Relaxed surfaces of Sb3Ni3Zn2InTe6Mg6 (P3m1)

Miller indices refer to the conventional cell with roughly a = 4.2 Å, c = 31.1 Å. A slab's termination, or an adsorbate's site, needn't be the most stable one. Unless it was free, the lattice is the bulk crystal's, which may come from another functional.

A (0001) slab (2 In, 12 Mg, 6 Ni, 6 Sb, 12 Te and 4 Zn atoms), relaxed in RPBE with the first 34 atoms held:
42
Lattice="4.3022 0 0 0 7.4517 0 0 0 46.0126" pbc="T T F"
Te 2.151 1.242 10.578
Te 0 4.968 10.578
Mg 0 2.484 12.322
Mg 2.151 6.21 12.322
Te 0 0 14.047
Te 2.151 3.726 14.047
Mg 0 2.484 15.785
Mg 2.151 6.21 15.785
Te 2.151 1.242 17.512
Te 0 4.968 17.512
Mg 0 2.484 19.248
Mg 2.151 6.21 19.248
Te 0 0 20.978
Te 2.151 3.726 20.978
Mg 0 2.484 22.709
Mg 2.151 6.21 22.709
Te 2.151 1.242 24.446
Te 0 4.968 24.446
Mg 0 2.484 26.131
Mg 2.151 6.21 26.131
Sb 0 0 28.019
Sb 2.151 3.726 28.019
Ni 0 2.484 28.83
Ni 2.151 6.21 28.83
Zn 2.151 1.242 29.679
Zn 0 4.968 29.679
Sb 0 2.484 31.441
Sb 2.151 6.21 31.441
Ni 2.151 1.242 32.305
Ni 0 4.968 32.305
Zn 0 0 33.12
Zn 2.151 3.726 33.12
Sb 2.151 1.242 34.869
Sb 0 4.968 34.869
Te 0 1.009 6.747
Mg 2.151 7.408 8.099
Mg 0 2.55 9.109
Ni 2.151 3.702 35.774
Ni 0 7.427 35.811
In 2.151 6.342 37.022
In 0 2.238 37.131
Te 2.151 3.741 38.507

A (0001) slab with H added as an adsorbate (1 H, 4 In, 24 Mg, 12 Ni, 12 Sb, 24 Te and 8 Zn atoms), relaxed in RPBE with the first 74 atoms held:
85
Lattice="4.3022 7.4517 0 -4.3022 7.4517 0 0 0 46.0126" pbc="T T F"
Te 0 1.009 5.497
Te 0 8.46 5.497
Mg -2.151 7.408 6.849
Mg 2.151 7.408 6.849
Mg 0 2.55 7.859
Mg 0 10.002 7.859
Te 0 4.968 9.328
Te -2.151 8.694 9.328
Te 2.151 8.694 9.328
Te 0 12.419 9.328
Mg 0 2.484 11.072
Mg -2.151 6.21 11.072
Mg 2.151 6.21 11.072
Mg 0 9.936 11.072
Te 0 0 12.797
Te -2.151 3.726 12.797
Te 2.151 3.726 12.797
Te 0 7.452 12.797
Mg 0 2.484 14.535
Mg -2.151 6.21 14.535
Mg 2.151 6.21 14.535
Mg 0 9.936 14.535
Te 0 4.968 16.262
Te -2.151 8.694 16.262
Te 2.151 8.694 16.262
Te 0 12.419 16.262
Mg 0 2.484 17.998
Mg -2.151 6.21 17.998
Mg 2.151 6.21 17.998
Mg 0 9.936 17.998
Te 0 0 19.728
Te -2.151 3.726 19.728
Te 2.151 3.726 19.728
Te 0 7.452 19.728
Mg 0 2.484 21.459
Mg -2.151 6.21 21.459
Mg 2.151 6.21 21.459
Mg 0 9.936 21.459
Te 0 4.968 23.196
Te -2.151 8.694 23.196
Te 2.151 8.694 23.196
Te 0 12.419 23.196
Mg 0 2.484 24.881
Mg -2.151 6.21 24.881
Mg 2.151 6.21 24.881
Mg 0 9.936 24.881
Sb 0 0 26.769
Sb -2.151 3.726 26.769
Sb 2.151 3.726 26.769
Sb 0 7.452 26.769
Ni 0 2.484 27.58
Ni -2.151 6.21 27.58
Ni 2.151 6.21 27.58
Ni 0 9.936 27.58
Zn 0 4.968 28.429
Zn -2.151 8.694 28.429
Zn 2.151 8.694 28.429
Zn 0 12.419 28.429
Sb 0 2.484 30.191
Sb -2.151 6.21 30.191
Sb 2.151 6.21 30.191
Sb 0 9.936 30.191
Ni 0 4.968 31.055
Ni -2.151 8.694 31.055
Ni 2.151 8.694 31.055
Ni 0 12.419 31.055
Zn 0 0 31.87
Zn -2.151 3.726 31.87
Zn 2.151 3.726 31.87
Zn 0 7.452 31.87
Sb 0 4.968 33.619
Sb -2.151 8.694 33.619
Sb 2.151 8.694 33.619
Sb 0 12.419 33.619
Ni -2.14 11.172 34.525
Ni 2.135 11.183 34.523
Ni -0.006 7.442 34.585
Ni -0.004 14.886 34.722
In -0.008 2.436 35.719
In 2.074 6.287 35.746
In -2.064 6.288 35.76
In -0.001 9.759 35.814
H 0.122 14.552 36.222
Te 2.153 3.742 37.287
Te 2.139 11.197 37.297

A (0001) slab with H added as an adsorbate (1 H, 4 In, 24 Mg, 12 Ni, 12 Sb, 24 Te and 8 Zn atoms), relaxed in RPBE with the first 74 atoms held:
85
Lattice="4.3022 7.4517 0 -4.3022 7.4517 0 0 0 46.0126" pbc="T T F"
Te 0 1.009 5.497
Te 0 8.46 5.497
Mg -2.151 7.408 6.849
Mg 2.151 7.408 6.849
Mg 0 2.55 7.859
Mg 0 10.002 7.859
Te 0 4.968 9.328
Te -2.151 8.694 9.328
Te 2.151 8.694 9.328
Te 0 12.419 9.328
Mg 0 2.484 11.072
Mg -2.151 6.21 11.072
Mg 2.151 6.21 11.072
Mg 0 9.936 11.072
Te 0 0 12.797
Te -2.151 3.726 12.797
Te 2.151 3.726 12.797
Te 0 7.452 12.797
Mg 0 2.484 14.535
Mg -2.151 6.21 14.535
Mg 2.151 6.21 14.535
Mg 0 9.936 14.535
Te 0 4.968 16.262
Te -2.151 8.694 16.262
Te 2.151 8.694 16.262
Te 0 12.419 16.262
Mg 0 2.484 17.998
Mg -2.151 6.21 17.998
Mg 2.151 6.21 17.998
Mg 0 9.936 17.998
Te 0 0 19.728
Te -2.151 3.726 19.728
Te 2.151 3.726 19.728
Te 0 7.452 19.728
Mg 0 2.484 21.459
Mg -2.151 6.21 21.459
Mg 2.151 6.21 21.459
Mg 0 9.936 21.459
Te 0 4.968 23.196
Te -2.151 8.694 23.196
Te 2.151 8.694 23.196
Te 0 12.419 23.196
Mg 0 2.484 24.881
Mg -2.151 6.21 24.881
Mg 2.151 6.21 24.881
Mg 0 9.936 24.881
Sb 0 0 26.769
Sb -2.151 3.726 26.769
Sb 2.151 3.726 26.769
Sb 0 7.452 26.769
Ni 0 2.484 27.58
Ni -2.151 6.21 27.58
Ni 2.151 6.21 27.58
Ni 0 9.936 27.58
Zn 0 4.968 28.429
Zn -2.151 8.694 28.429
Zn 2.151 8.694 28.429
Zn 0 12.419 28.429
Sb 0 2.484 30.191
Sb -2.151 6.21 30.191
Sb 2.151 6.21 30.191
Sb 0 9.936 30.191
Ni 0 4.968 31.055
Ni -2.151 8.694 31.055
Ni 2.151 8.694 31.055
Ni 0 12.419 31.055
Zn 0 0 31.87
Zn -2.151 3.726 31.87
Zn 2.151 3.726 31.87
Zn 0 7.452 31.87
Sb 0 4.968 33.619
Sb -2.151 8.694 33.619
Sb 2.151 8.694 33.619
Sb 0 12.419 33.619
H -0.702 3.162 34.514
Ni 2.164 11.13 34.531
Ni -2.11 11.152 34.521
Ni -0.013 7.412 34.571
Ni -0.008 14.849 34.59
In -2.134 6.29 35.76
In 2.11 6.291 35.752
In -0.016 9.675 35.873
In -0.037 1.852 36.351
Te 2.104 3.667 37.244
Te 2.098 11.128 37.303
